Relaxed crystal structures

Sr2Ni (C2/m), relaxed in r2SCAN+rVV10:
{"group": "C2/m", "cell": {"a": 15.787, "b": 4.163, "c": 6.798, "beta": 100.64}, "sites": [["Sr", "4i", 0.0915, 0, 0.2872], ["Sr", "4i", 0.3384, 0, 0.2039], ["Ni", "4i", 0.259, 0, 0.5705]]}

Ni8Ge (I4/mmm), relaxed in r2SCAN+rVV10:
{"group": "I4/mmm", "cell": {"a": 7.388, "c": 3.512}, "sites": [["Ni", "8h", 0.3328, 0.3328, 0], ["Ni", "8i", 0.3353, 0, 0], ["Ge", "2a", 0, 0, 0]]}

Ti5Mo3 (Pmm2), relaxed in r2SCAN+rVV10:
{"group": "Pmm2", "cell": {"a": 3.169, "b": 6.341, "c": 6.452}, "sites": [["Ti", "1a", 0, 0, 0], ["Ti", "1a", 0, 0, 0.4587], ["Ti", "1b", 0, 0.5, 0.0013], ["Ti", "2h", 0.5, 0.2648, 0.7223], ["Mo", "1b", 0, 0.5, 0.4748], ["Mo", "2h", 0.5, 0.2532, 0.2389]]}

Ti5Mo3 (C2/m), relaxed in r2SCAN+rVV10:
{"group": "C2/m", "cell": {"a": 9.259, "b": 4.527, "c": 6.362, "beta": 105.71}, "sites": [["Mo", "2a", 0, 0, 0], ["Mo", "4i", 0.2497, 0, 0.3797], ["Ti", "2c", 0, 0, 0.5], ["Ti", "4i", 0.2386, 0, 0.8697], ["Ti", "4i", 0.4908, 0, 0.2405]]}

Sr2Ni (Pnma), relaxed in r2SCAN+rVV10:
{"group": "Pnma", "cell": {"a": 6.741, "b": 4.17, "c": 15.502}, "sites": [["Sr", "4c", 0.8551, 0.25, 0.8408], ["Sr", "4c", 0.6629, 0.25, 0.0885], ["Ni", "4c", 0.0673, 0.25, 0.009]]}
